Relaxed structures from a DFT study of these cases:
- tricarbonyl(trimethylenemethane)ruthenium adsorbed on a full inhibitor layer of benzenethiol (bound by PhSH + NH2* → C6H5S* + NH3; 3.4 per nm²) on amorphous Si3N4 with 4.3 NH2 and 4.3 NH per nm²
- the reaction Ru(tmm)(CO)3 → Ru(tmm)(CO)2* + CO (Ru(tmm)(CO)3 = tricarbonyl(trimethylenemethane)ruthenium) at a full inhibitor layer of benzenethiol (bound by PhSH + NH2* → C6H5S* + NH3; 3.4 per nm²) on amorphous Si3N4 with 4.3 NH2 and 4.3 NH per nm²
- the reaction [C6H5S]* + Ru(tmm)(CO)3 → [C6H5S]Ru(tmm)(CO)2* + CO (Ru(tmm)(CO)3 = tricarbonyl(trimethylenemethane)ruthenium) at a full inhibitor layer of benzenethiol (bound by PhSH + NH2* → C6H5S* + NH3; 3.4 per nm²) on amorphous Si3N4 with 4.3 NH2 and 4.3 NH per nm²
- the reaction N-H* + Ru(tmm)(CO)3 → N-Ru(CO)3(tmm·H)* (Ru(tmm)(CO)3 = tricarbonyl(trimethylenemethane)ruthenium) at a full inhibitor layer of benzenethiol (bound by PhSH + NH2* → C6H5S* + NH3; 3.4 per nm²) on amorphous Si3N4 with 4.3 NH2 and 4.3 NH per nm²
- tricarbonyl(trimethylenemethane)ruthenium adsorbed on a full inhibitor layer of benzenethiol (bound by PhSH + NH2* → C6H5S* + NH3; 3.4 per nm²), less one molecule per cell, on amorphous Si3N4 with 4.3 NH2 and 4.3 NH per nm²
- the reaction N-H* + Ru(tmm)(CO)3 → N-Ru(CO)3(tmm·H)* (Ru(tmm)(CO)3 = tricarbonyl(trimethylenemethane)ruthenium) at a full inhibitor layer of benzenethiol (bound by PhSH + NH2* → C6H5S* + NH3; 3.4 per nm²), less one molecule per cell, on amorphous Si3N4 with 4.3 NH2 and 4.3 NH per nm²
- the reaction Ru(tmm)(CO)3 → Ru(tmm)(CO)2* + CO (Ru(tmm)(CO)3 = tricarbonyl(trimethylenemethane)ruthenium) at a full inhibitor layer of benzenethiol (bound by PhSH + NH2* → C6H5S* + NH3; 3.4 per nm²), less one molecule per cell, on amorphous Si3N4 with 4.3 NH2 and 4.3 NH per nm²
- the reaction [C6H5S]* + Ru(tmm)(CO)3 → [C6H5S]Ru(tmm)(CO)2* + CO (Ru(tmm)(CO)3 = tricarbonyl(trimethylenemethane)ruthenium) at a full inhibitor layer of benzenethiol (bound by PhSH + NH2* → C6H5S* + NH3; 3.4 per nm²), less one molecule per cell, on amorphous Si3N4 with 4.3 NH2 and 4.3 NH per nm²

They can include metastable forms and reference structures, such as a clean host or a free molecule. Learned potentials proposed many of the starting structures, and made any amorphous part.

A slab (C25H43N43O3RuS3Si31), relaxed in r2SCAN+rVV10 with the first 39 atoms held:
149
Lattice="10.7284 0 0 0.5929 10.8538 0 0 0 32.5" pbc="T T F"
H 2.188 4.547 6
H 5.754 2.33 6.18
H 10.494 4.261 6.169
H 3.997 7.335 6.398
H 6.981 8.052 6.418
H 3.483 2.948 6.589
H 6.258 10.457 6.727
H 5.228 4.859 6.786
Si 1.007 4.577 6.898
H 1.956 8.568 7.009
H 10.335 1.802 7.179
N 3.734 6.919 7.282
Si 5.192 1.868 7.478
N 3.711 2.662 7.536
N 8.811 6.255 7.483
H 2.967 10.382 7.474
N 5.474 0.144 7.553
H 8.732 0.884 7.606
H 11.187 8.916 7.608
N 0.959 6.191 7.706
Si 7.428 7.49 7.714
N 8.138 0.096 7.828
Si 4.791 5.75 7.882
Si 2.231 7.385 7.867
N 10.335 8.554 8.019
N 1.193 3.546 8.275
Si 10.277 6.88 8.401
N 3.258 10.443 8.433
Si 10.619 2.415 8.501
N 6.178 6.616 8.522
Si 6.697 0.455 8.707
N 6.376 2.136 8.839
Si 2.889 3.427 8.774
Si 9.291 9.658 8.783
Si 8.696 4.95 8.914
N 7.897 8.588 8.904
N 9.094 3.269 8.985
N 3.942 4.813 9.137
N 2.371 7.853 9.543
N 0.543 1.137 9.543
Si 2.261 0.799 9.611
Si 3.481 9.261 9.633
Si 7.49 3.033 9.844
N 9.798 5.959 9.778
N 7.273 4.742 9.891
N 3.071 2.272 10.008
N 4.982 8.647 10.031
Si 6.642 8.92 10.039
Si 6.425 6.202 10.217
N 7.105 10.533 10.34
N 9.644 10.537 10.306
Si 3.93 5.088 10.828
N 3.412 10.562 10.801
Si 10.522 0.289 10.888
Si 1.971 7.068 11.105
N 7.039 7.592 11.095
N 5.009 6.287 11.232
N 2.314 5.342 11.308
Si 10.045 5.764 11.438
N 7.752 2.478 11.484
Si 8.429 10.342 11.504
Si 3.638 2.451 11.637
Si 4.703 7.94 11.632
N 0.96 9.711 11.618
N 4.636 3.797 11.66
N 11.106 7.083 11.699
N 10.534 4.131 11.8
N 3.037 7.994 12.143
N 4.735 1.251 12.181
N 10.476 1.394 12.228
Si 4.366 10.697 12.244
Si 9.43 2.795 12.3
N 8.966 8.866 12.343
Si 1.442 4.244 12.383
Si 10.644 8.582 12.409
Si 6.431 1.738 12.529
N 8.745 6.04 12.51
Si 7.929 7.514 12.532
N 2.213 2.7 12.614
H 4.875 4.106 12.6
N 5.275 9.274 12.618
Si 2.134 9.36 12.839
N 7.374 0.372 12.898
Si 1.244 1.369 13.248
H 8.575 5.325 13.21
N 2.945 10.82 13.308
H 5.414 9.161 13.619
H 7.822 10.642 13.711
N 9.098 3.246 13.905
N 0.872 8.759 13.868
S 1.105 5.164 14.323
S 6.061 2.87 14.382
H 8.247 3.05 14.413
H 9.738 3.864 14.39
S 6.84 7.495 14.402
H 1.002 7.943 14.457
H 3.383 6.886 14.764
N 0.762 1.551 14.869
H 3.611 1.495 15.046
H 10.555 1.902 15.033
C 5.725 1.438 15.389
C 2.528 5.011 15.382
H 9.355 8.601 15.363
H 0.958 0.757 15.459
C 4.421 0.974 15.536
C 3.45 6.057 15.462
C 8.095 6.864 15.501
H 7.052 5.016 15.827
C 9.216 7.629 15.822
H 7.79 1.141 15.91
C 6.774 0.78 16.038
C 7.922 5.608 16.083
H 1.908 3.122 16.173
C 2.622 3.932 16.26
C 4.765 10.696 16.306
C 4.442 6.026 16.434
H 3.749 10.321 16.38
H 5.149 6.844 16.499
C 10.168 7.123 16.698
H 10.201 10.357 16.775
C 7.106 10.516 16.82
H 11.051 7.709 16.924
H 1.26 9.982 16.852
C 8.872 5.119 16.973
C 5.805 10.041 16.953
C 3.63 3.904 17.216
C 4.535 4.955 17.315
C 10 5.871 17.279
H 7.919 9.997 17.312
C 11.135 10.471 17.31
H 8.732 4.138 17.417
H 5.611 9.16 17.554
H 3.703 3.056 17.889
H 10.754 5.481 17.953
C 10.754 0.793 18.1
H 5.311 4.941 18.071
H 8.627 1.183 18.314
H 2.126 0.352 18.439
C 9.596 1.269 18.79
C 1.234 0.799 18.862
H 9.709 2.078 19.502
O 2.127 7.724 19.546
Ru 11.01 10.158 19.513
H 1.396 1.599 19.574
C 1.429 8.63 19.567
O 8.384 8.591 19.568
C 9.371 9.17 19.559
C 11.059 10.575 21.382
O 10.504 0.004 22.488

A slab (C25H43N43O3RuS3Si31), relaxed in r2SCAN+rVV10 with the first 39 atoms held:
149
Lattice="10.7284 0 0 0.5929 10.8538 0 0 0 32.5" pbc="T T F"
H 2.188 4.547 6
H 5.754 2.33 6.18
H 10.494 4.261 6.169
H 3.997 7.335 6.398
H 6.981 8.052 6.418
H 3.483 2.948 6.589
H 6.258 10.457 6.727
H 5.228 4.859 6.786
Si 1.007 4.577 6.898
H 1.956 8.568 7.009
H 10.335 1.802 7.179
N 3.734 6.919 7.282
Si 5.192 1.868 7.478
N 3.711 2.662 7.536
N 8.811 6.255 7.483
H 2.967 10.382 7.474
N 5.474 0.144 7.553
H 8.732 0.884 7.606
H 11.187 8.916 7.608
N 0.959 6.191 7.706
Si 7.428 7.49 7.714
N 8.138 0.096 7.828
Si 4.791 5.75 7.882
Si 2.231 7.385 7.867
N 10.335 8.554 8.019
N 1.193 3.546 8.275
Si 10.277 6.88 8.401
N 3.258 10.443 8.433
Si 10.619 2.415 8.501
N 6.178 6.616 8.522
Si 6.697 0.455 8.707
N 6.376 2.136 8.839
Si 2.889 3.427 8.774
Si 9.291 9.658 8.783
Si 8.696 4.95 8.914
N 7.897 8.588 8.904
N 9.094 3.269 8.985
N 3.942 4.813 9.137
N 2.371 7.853 9.543
N 0.535 1.127 9.546
Si 2.258 0.802 9.612
Si 3.488 9.263 9.632
Si 7.496 3.025 9.837
N 9.81 5.949 9.772
N 7.273 4.736 9.893
N 3.05 2.286 10.024
N 4.986 8.645 10.03
Si 6.647 8.915 10.044
Si 6.427 6.199 10.21
N 9.653 10.499 10.328
N 7.113 10.527 10.353
Si 3.932 5.108 10.826
N 3.421 10.568 10.794
Si 10.544 0.248 10.896
Si 1.966 7.094 11.116
N 7.068 7.575 11.07
N 5.016 6.301 11.237
N 2.324 5.363 11.34
N 7.793 2.428 11.446
Si 10.057 5.75 11.428
Si 8.43 10.326 11.525
Si 3.665 2.47 11.638
N 4.658 3.812 11.622
Si 4.699 7.956 11.641
N 0.968 9.67 11.623
N 11.097 7.082 11.706
N 10.554 4.107 11.776
N 4.765 1.271 12.163
N 10.536 1.356 12.249
Si 9.469 2.753 12.244
N 3.039 8.005 12.155
Si 4.382 10.721 12.232
Si 1.448 4.258 12.386
Si 10.632 8.571 12.446
N 8.935 8.844 12.411
H 5.037 4.123 12.514
N 8.756 6.004 12.493
Si 7.916 7.465 12.525
Si 6.473 1.744 12.559
N 5.287 9.303 12.599
N 2.254 2.737 12.662
N 7.425 0.386 12.931
Si 2.141 9.365 12.863
H 8.503 5.262 13.138
Si 1.301 1.388 13.263
N 2.954 10.844 13.283
H 5.386 9.123 13.594
H 7.882 10.655 13.745
N 9.046 3.191 13.82
N 0.859 8.808 13.883
S 6.611 7.126 14.231
S 5.859 2.88 14.325
S 0.86 5.135 14.303
H 8.571 2.53 14.412
H 9.688 3.749 14.366
H 3.87 4.973 14.431
H 0.984 8.149 14.639
N 0.786 1.632 14.947
H 10.546 1.335 15.043
H 9.418 7.339 15.119
H 0.784 2.628 15.169
C 3.462 5.398 15.34
C 2.093 5.591 15.479
C 7.394 7.874 15.635
C 6.976 2.81 15.701
H 7.329 4.926 15.687
O 3.381 8.961 15.659
H 3.546 2.756 15.862
C 8.772 7.814 15.851
H 6.821 0.673 15.962
C 2.964 9.97 16.05
C 7.54 3.99 16.19
C 7.281 1.592 16.311
H 5.364 5.53 16.305
H 4.552 1.315 16.399
C 4.303 5.72 16.398
H 5.491 8.483 16.425
C 3.665 1.919 16.537
C 6.559 8.447 16.597
C 1.583 6.153 16.656
Ru 1.797 0.725 16.803
H 0.512 6.284 16.76
C 9.305 8.342 17.019
H 10.377 8.326 17.174
H 1.696 3.567 17.306
C 8.428 3.947 17.256
C 8.18 1.557 17.37
H 8.866 4.87 17.62
C 3.802 6.266 17.572
C 2.437 6.497 17.692
C 0.412 0 17.822
H 8.417 0.608 17.831
C 3.074 1.982 17.831
C 8.764 2.728 17.838
C 7.103 8.935 17.778
C 1.841 2.689 17.926
C 8.474 8.884 17.994
H 3.99 0.11 18.43
H 4.475 6.503 18.386
C 3.106 0.728 18.537
H 6.449 9.359 18.532
H 2.03 6.93 18.598
H 9.471 2.688 18.657
O 11.08 10.422 18.678
H 1.312 2.681 18.872
H 8.901 9.269 18.91
C 5.719 3.697 19.233
H 2.599 0.654 19.492
O 5.777 2.623 19.565

A slab (C24H43N43O2RuS3Si31), relaxed in r2SCAN+rVV10 with the first 39 atoms held:
147
Lattice="10.7284 0 0 0.5929 10.8538 0 0 0 32.5" pbc="T T F"
H 2.188 4.547 6
H 5.754 2.33 6.18
H 10.494 4.261 6.169
H 3.997 7.335 6.398
H 6.981 8.052 6.418
H 3.483 2.948 6.589
H 6.258 10.457 6.727
H 5.228 4.859 6.786
Si 1.007 4.577 6.898
H 1.956 8.568 7.009
H 10.335 1.802 7.179
N 3.734 6.919 7.282
Si 5.192 1.868 7.478
N 3.711 2.662 7.536
N 8.811 6.255 7.483
H 2.967 10.382 7.474
N 5.474 0.144 7.553
H 8.732 0.884 7.606
H 11.187 8.916 7.608
N 0.959 6.191 7.706
Si 7.428 7.49 7.714
N 8.138 0.096 7.828
Si 4.791 5.75 7.882
Si 2.231 7.385 7.867
N 10.335 8.554 8.019
N 1.193 3.546 8.275
Si 10.277 6.88 8.401
N 3.258 10.443 8.433
Si 10.619 2.415 8.501
N 6.178 6.616 8.522
Si 6.697 0.455 8.707
N 6.376 2.136 8.839
Si 2.889 3.427 8.774
Si 9.291 9.658 8.783
Si 8.696 4.95 8.914
N 7.897 8.588 8.904
N 9.094 3.269 8.985
N 3.942 4.813 9.137
N 2.371 7.853 9.543
N 0.535 1.128 9.547
Si 2.257 0.802 9.612
Si 3.487 9.263 9.632
Si 7.495 3.025 9.837
N 9.811 5.949 9.772
N 7.273 4.736 9.893
N 3.049 2.286 10.023
N 4.986 8.645 10.03
Si 6.647 8.915 10.043
Si 6.427 6.199 10.21
N 9.653 10.499 10.328
N 7.113 10.527 10.353
Si 3.934 5.107 10.826
N 3.419 10.568 10.794
Si 10.543 0.25 10.898
Si 1.967 7.094 11.116
N 7.068 7.575 11.07
N 5.017 6.302 11.237
N 2.325 5.363 11.34
N 7.791 2.428 11.448
Si 10.059 5.75 11.428
Si 8.43 10.324 11.525
Si 3.666 2.469 11.637
N 4.659 3.811 11.621
Si 4.699 7.956 11.641
N 0.967 9.673 11.626
N 11.098 7.082 11.705
N 10.556 4.107 11.776
N 4.764 1.27 12.159
Si 9.465 2.756 12.246
N 3.039 8.005 12.156
Si 4.381 10.72 12.232
N 10.533 1.359 12.252
Si 1.45 4.257 12.385
Si 10.633 8.57 12.446
N 8.937 8.843 12.409
H 5.04 4.118 12.512
N 8.758 6.004 12.493
Si 7.918 7.464 12.524
Si 6.47 1.737 12.557
N 5.287 9.303 12.598
N 2.255 2.736 12.661
N 7.425 0.382 12.93
Si 2.141 9.365 12.865
H 8.51 5.26 13.138
Si 1.301 1.389 13.263
N 2.954 10.844 13.286
H 5.39 9.124 13.592
H 7.886 10.654 13.746
N 9.033 3.213 13.816
N 0.859 8.803 13.884
S 6.614 7.126 14.229
S 5.852 2.861 14.327
S 0.865 5.136 14.304
H 8.523 2.573 14.401
H 9.702 3.729 14.373
H 3.877 4.996 14.396
H 0.986 8.138 14.634
N 0.783 1.641 14.944
H 10.541 1.352 15.039
H 9.42 7.306 15.132
H 0.791 2.637 15.166
C 3.476 5.401 15.317
C 2.108 5.579 15.476
C 7.399 7.86 15.639
C 6.955 2.79 15.715
H 7.33 4.902 15.685
O 3.359 8.958 15.681
H 3.528 2.763 15.882
C 8.775 7.783 15.863
H 6.784 0.657 15.985
C 2.945 9.973 16.061
C 7.511 3.972 16.21
C 7.23 1.577 16.346
H 5.389 5.54 16.255
H 4.532 1.323 16.426
C 4.328 5.714 16.369
H 5.498 8.49 16.419
C 3.643 1.924 16.558
C 6.564 8.438 16.598
C 1.609 6.118 16.668
Ru 1.775 0.73 16.807
H 0.538 6.239 16.788
C 9.307 8.297 17.038
H 10.378 8.271 17.2
H 1.664 3.565 17.31
C 8.344 3.937 17.319
C 8.078 1.549 17.448
C 3.838 6.235 17.558
H 8.775 4.861 17.689
C 2.473 6.451 17.7
C 0.377 0.013 17.816
C 3.045 1.988 17.848
C 7.106 8.909 17.787
H 8.299 0.603 17.922
C 1.806 2.689 17.932
C 8.639 2.724 17.934
C 8.475 8.841 18.012
H 3.951 0.109 18.448
H 4.519 6.472 18.367
H 6.452 9.337 18.539
C 3.07 0.732 18.552
H 2.074 6.867 18.618
O 11.03 10.446 18.665
H 9.304 2.689 18.787
H 1.268 2.68 18.873
H 8.901 9.215 18.933
H 2.555 0.655 19.503

A slab (C18H37N43S3Si31), relaxed in r2SCAN+rVV10 with the first 39 atoms held:
132
Lattice="10.7284 0 0 0.5929 10.8538 0 0 0 25" pbc="T T F"
H 2.188 4.547 6
H 5.754 2.33 6.18
H 10.494 4.261 6.169
H 3.997 7.335 6.398
H 6.981 8.052 6.418
H 3.483 2.948 6.589
H 6.258 10.457 6.727
H 5.228 4.859 6.786
Si 1.007 4.577 6.898
H 1.956 8.568 7.009
H 10.335 1.802 7.179
N 3.734 6.919 7.282
Si 5.192 1.868 7.478
N 3.711 2.662 7.536
N 8.811 6.255 7.483
H 2.967 10.382 7.474
N 5.474 0.144 7.553
H 8.732 0.884 7.606
H 11.187 8.916 7.608
N 0.959 6.191 7.706
Si 7.428 7.49 7.714
N 8.138 0.096 7.828
Si 4.791 5.75 7.882
Si 2.231 7.385 7.867
N 10.335 8.554 8.019
N 1.193 3.546 8.275
Si 10.277 6.88 8.401
N 3.258 10.443 8.433
Si 10.619 2.415 8.501
N 6.178 6.616 8.522
Si 6.697 0.455 8.707
N 6.376 2.136 8.839
Si 2.889 3.427 8.774
Si 9.291 9.658 8.783
Si 8.696 4.95 8.914
N 7.897 8.588 8.904
N 9.094 3.269 8.985
N 3.942 4.813 9.137
N 2.371 7.853 9.543
N 0.544 1.137 9.542
Si 2.261 0.8 9.611
Si 3.482 9.261 9.632
Si 7.491 3.032 9.844
N 9.798 5.959 9.779
N 7.272 4.742 9.891
N 3.068 2.275 10.012
N 4.982 8.644 10.027
Si 6.641 8.921 10.038
Si 6.425 6.201 10.216
N 7.104 10.533 10.34
N 9.643 10.54 10.306
Si 3.93 5.087 10.828
N 3.414 10.562 10.799
Si 10.523 0.288 10.887
Si 1.971 7.067 11.104
N 7.039 7.592 11.093
N 5.01 6.286 11.232
N 2.313 5.34 11.308
Si 10.046 5.764 11.438
N 7.755 2.479 11.485
Si 8.429 10.344 11.504
Si 3.634 2.451 11.643
Si 4.703 7.938 11.629
N 0.964 9.708 11.609
N 4.632 3.797 11.665
N 11.107 7.082 11.7
N 10.535 4.13 11.802
N 3.038 7.993 12.141
N 4.735 1.252 12.183
N 10.479 1.39 12.23
Si 4.369 10.697 12.241
Si 9.433 2.792 12.301
N 8.967 8.867 12.339
Si 1.441 4.244 12.385
Si 10.645 8.584 12.406
Si 6.431 1.741 12.53
N 8.744 6.04 12.509
Si 7.931 7.516 12.527
N 2.21 2.699 12.625
H 4.869 4.109 12.605
N 5.276 9.274 12.609
Si 2.136 9.359 12.833
N 7.372 0.373 12.898
H 8.576 5.329 13.212
Si 1.245 1.362 13.255
N 2.948 10.817 13.306
H 5.442 9.167 13.607
H 7.828 10.651 13.718
N 9.109 3.238 13.91
N 0.871 8.769 13.862
S 1.119 5.163 14.329
S 6.066 2.88 14.378
H 8.247 3.062 14.407
H 9.744 3.865 14.389
S 6.843 7.506 14.396
H 0.99 7.969 14.473
H 3.32 6.962 14.808
N 0.764 1.508 14.89
H 3.676 1.382 15.017
H 10.571 1.9 15.038
C 2.573 5.019 15.348
H 0.868 0.644 15.403
C 5.783 1.45 15.407
H 9.26 8.782 15.388
C 4.502 0.92 15.537
C 3.445 6.104 15.46
C 8.131 6.954 15.497
H 7.219 5.034 15.798
C 9.189 7.798 15.835
H 7.847 1.282 15.991
C 6.85 0.871 16.099
H 2.068 3.061 16.051
C 8.043 5.684 16.067
C 2.745 3.9 16.161
C 4.886 10.654 16.335
C 4.464 6.073 16.405
H 3.888 10.237 16.411
H 5.132 6.921 16.495
C 10.163 7.36 16.724
C 7.222 10.617 16.909
C 9.017 5.261 16.965
H 10.994 8.012 16.967
C 5.946 10.076 17.023
C 3.778 3.874 17.091
C 4.631 4.963 17.225
C 10.08 6.094 17.293
H 8.947 4.269 17.399
H 8.052 10.169 17.443
H 5.782 9.204 17.645
H 3.912 2.997 17.714
H 5.428 4.947 17.959
H 10.85 5.753 17.975

A slab (C25H43N43O3RuS3Si31), relaxed in r2SCAN+rVV10 with the first 39 atoms held:
149
Lattice="10.7284 0 0 0.5929 10.8538 0 0 0 32.5" pbc="T T F"
H 2.188 4.547 6
H 5.754 2.33 6.18
H 10.494 4.261 6.169
H 3.997 7.335 6.398
H 6.981 8.052 6.418
H 3.483 2.948 6.589
H 6.258 10.457 6.727
H 5.228 4.859 6.786
Si 1.007 4.577 6.898
H 1.956 8.568 7.009
H 10.335 1.802 7.179
N 3.734 6.919 7.282
Si 5.192 1.868 7.478
N 3.711 2.662 7.536
N 8.811 6.255 7.483
H 2.967 10.382 7.474
N 5.474 0.144 7.553
H 8.732 0.884 7.606
H 11.187 8.916 7.608
N 0.959 6.191 7.706
Si 7.428 7.49 7.714
N 8.138 0.096 7.828
Si 4.791 5.75 7.882
Si 2.231 7.385 7.867
N 10.335 8.554 8.019
N 1.193 3.546 8.275
Si 10.277 6.88 8.401
N 3.258 10.443 8.433
Si 10.619 2.415 8.501
N 6.178 6.616 8.522
Si 6.697 0.455 8.707
N 6.376 2.136 8.839
Si 2.889 3.427 8.774
Si 9.291 9.658 8.783
Si 8.696 4.95 8.914
N 7.897 8.588 8.904
N 9.094 3.269 8.985
N 3.942 4.813 9.137
N 2.371 7.853 9.543
Si 2.254 0.8 9.613
N 0.538 1.146 9.56
Si 3.483 9.259 9.628
Si 7.498 3.028 9.841
N 9.8 5.951 9.778
N 7.274 4.739 9.895
N 3.065 2.274 10.012
N 4.983 8.642 10.022
Si 6.644 8.919 10.042
Si 6.428 6.2 10.216
N 7.106 10.532 10.342
N 9.648 10.546 10.318
Si 3.932 5.091 10.823
N 3.407 10.557 10.794
Si 10.534 0.29 10.917
Si 1.965 7.074 11.099
N 7.045 7.589 11.095
N 5.012 6.286 11.234
N 2.318 5.346 11.32
Si 10.035 5.759 11.44
N 7.774 2.457 11.47
Si 8.429 10.345 11.51
Si 3.635 2.459 11.641
N 4.655 3.791 11.627
Si 4.696 7.939 11.624
N 0.964 9.69 11.598
N 11.096 7.081 11.679
N 10.522 4.121 11.818
N 3.035 7.989 12.136
N 4.731 1.252 12.176
Si 4.364 10.697 12.226
N 10.521 1.365 12.295
Si 9.456 2.751 12.309
Si 1.436 4.253 12.376
Si 10.639 8.575 12.398
N 8.96 8.867 12.354
Si 6.432 1.739 12.51
H 4.935 4.116 12.547
N 8.743 6.039 12.524
Si 7.925 7.513 12.54
N 2.226 2.735 12.631
N 5.274 9.278 12.596
Si 2.137 9.358 12.817
N 7.364 0.379 12.905
H 8.54 5.299 13.187
N 2.954 10.814 13.298
Si 1.31 1.397 13.377
H 5.395 9.143 13.596
H 7.844 10.663 13.732
N 0.872 8.756 13.843
N 9.085 3.214 13.913
S 6.089 3.017 14.256
H 3.858 4.61 14.264
S 0.952 5.227 14.29
H 9.853 3.663 14.399
S 6.758 7.496 14.373
H 8.625 2.549 14.519
H 1.005 7.985 14.485
H 4.783 0.419 14.851
N 1.064 1.646 15.03
C 3.624 5.243 15.109
H 7.942 4.941 15.182
H 0.615 2.525 15.252
C 2.32 5.686 15.303
O 9.572 10.646 15.324
C 6.15 1.892 15.625
O 3.569 9.131 15.611
C 5.439 0.69 15.67
C 7.902 7.039 15.655
C 10.607 10.744 15.79
H 5.61 5.173 15.891
C 8.27 5.713 15.868
C 2.778 9.916 15.868
C 4.603 5.539 16.047
C 2.017 6.459 16.43
H 8.013 9.046 16.392
H 2.559 3.28 16.552
H 0.999 6.8 16.589
C 8.309 8.021 16.557
Ru 0.93 0.263 16.686
C 6.918 2.273 16.729
H 7.445 3.219 16.707
H 5.598 9.78 16.799
C 6.136 10.72 16.784
H 0.92 3.865 16.884
C 9.055 5.385 16.966
H 9.355 4.353 17.115
C 4.3 6.277 17.184
C 1.793 3.381 17.318
C 3.001 6.737 17.368
H 3.489 1.418 17.743
C 9.069 7.679 17.667
C 6.317 0.243 17.877
C 6.99 1.458 17.851
H 10.088 2.448 17.928
C 9.45 6.359 17.875
H 5.072 6.492 17.914
C 1.47 2.077 17.958
C 2.51 1.145 18.12
H 2.184 4.043 18.097
C 1.247 9.874 18.054
C 0.12 1.731 18.217
H 2.747 7.315 18.249
H 9.361 8.449 18.371
H 7.583 1.774 18.703
H 10.056 6.093 18.734
H 6.978 10.449 18.742
H 2.51 0.429 18.932
O 1.043 9.123 18.901
H 10.583 1.121 19.071

A slab (C18H37N43S3Si31), relaxed in r2SCAN+rVV10 with the first 39 atoms held:
132
Lattice="10.7284 0 0 0.5929 10.8538 0 0 0 25" pbc="T T F"
H 2.188 4.547 6
H 5.754 2.33 6.18
H 10.494 4.261 6.169
H 3.997 7.335 6.398
H 6.981 8.052 6.418
H 3.483 2.948 6.589
H 6.258 10.457 6.727
H 5.228 4.859 6.786
Si 1.007 4.577 6.898
H 1.956 8.568 7.009
H 10.335 1.802 7.179
N 3.734 6.919 7.282
Si 5.192 1.868 7.478
N 3.711 2.662 7.536
N 8.811 6.255 7.483
H 2.967 10.382 7.474
N 5.474 0.144 7.553
H 8.732 0.884 7.606
H 11.187 8.916 7.608
N 0.959 6.191 7.706
Si 7.428 7.49 7.714
N 8.138 0.096 7.828
Si 4.791 5.75 7.882
Si 2.231 7.385 7.867
N 10.335 8.554 8.019
N 1.193 3.546 8.275
Si 10.277 6.88 8.401
N 3.258 10.443 8.433
Si 10.619 2.415 8.501
N 6.178 6.616 8.522
Si 6.697 0.455 8.707
N 6.376 2.136 8.839
Si 2.889 3.427 8.774
Si 9.291 9.658 8.783
Si 8.696 4.95 8.914
N 7.897 8.588 8.904
N 9.094 3.269 8.985
N 3.942 4.813 9.137
N 2.371 7.853 9.543
Si 2.26 0.801 9.616
N 0.54 1.14 9.557
Si 3.479 9.263 9.633
Si 7.486 3.036 9.843
N 9.802 5.954 9.775
N 7.271 4.744 9.887
N 3.07 2.276 10.012
N 4.979 8.644 10.018
Si 6.637 8.921 10.035
Si 6.424 6.202 10.212
N 7.114 10.53 10.346
N 9.66 10.507 10.307
Si 3.935 5.087 10.83
N 3.414 10.563 10.802
Si 10.528 0.278 10.905
Si 1.975 7.071 11.108
N 7.044 7.591 11.085
N 5.011 6.291 11.23
N 2.322 5.342 11.326
Si 10.05 5.758 11.433
N 7.747 2.49 11.481
Si 8.444 10.293 11.495
Si 3.652 2.454 11.639
Si 4.698 7.945 11.622
N 0.969 9.706 11.643
N 4.652 3.797 11.651
N 11.111 7.074 11.695
N 10.535 4.122 11.797
N 3.038 7.995 12.149
N 4.75 1.25 12.174
Si 4.368 10.701 12.248
N 10.474 1.386 12.253
Si 9.428 2.79 12.29
Si 1.444 4.236 12.381
Si 10.661 8.563 12.427
N 8.98 8.836 12.359
Si 6.447 1.707 12.522
N 8.75 6.024 12.503
Si 7.933 7.492 12.517
N 2.227 2.705 12.622
H 4.964 4.094 12.572
N 5.278 9.276 12.594
N 7.379 0.328 12.859
Si 2.142 9.364 12.871
H 8.533 5.283 13.164
Si 1.251 1.373 13.275
N 2.96 10.832 13.319
H 5.469 9.159 13.583
H 7.686 0.011 13.761
N 9.029 3.298 13.868
N 0.879 8.746 13.88
S 0.956 5.161 14.311
S 6.781 7.409 14.349
S 6.125 2.753 14.426
H 9.721 3.844 14.371
H 3.718 6.231 14.377
H 8.37 2.837 14.477
H 1.002 7.974 14.523
N 0.697 1.516 14.862
H 6.703 10.617 14.855
H 10.595 2.036 15.087
C 5.102 1.615 15.343
C 3.46 5.819 15.347
C 5.33 0.239 15.431
H 9.072 8.883 15.368
C 2.233 5.179 15.531
C 8.054 6.992 15.523
H 1.35 1.431 15.624
H 7.268 5.021 15.866
C 9.028 7.926 15.873
H 3.912 3.247 16.047
C 4.094 2.185 16.116
C 8.013 5.751 16.159
H 5.281 6.447 16.275
H 5.33 9.239 16.312
C 5.142 10.306 16.268
C 4.331 5.951 16.423
C 1.902 4.671 16.792
H 0.952 4.167 16.919
C 9.951 7.621 16.866
C 3.343 1.396 16.979
C 3.556 0.025 17.051
H 10.712 8.348 17.124
C 8.927 5.465 17.166
C 9.892 6.4 17.525
H 2.582 1.867 17.592
H 8.88 4.506 17.669
C 3.991 5.467 17.682
H 3.55 10.263 17.711
C 2.771 4.826 17.862
H 10.603 6.175 18.309
H 4.676 5.587 18.512
H 2.5 4.434 18.836
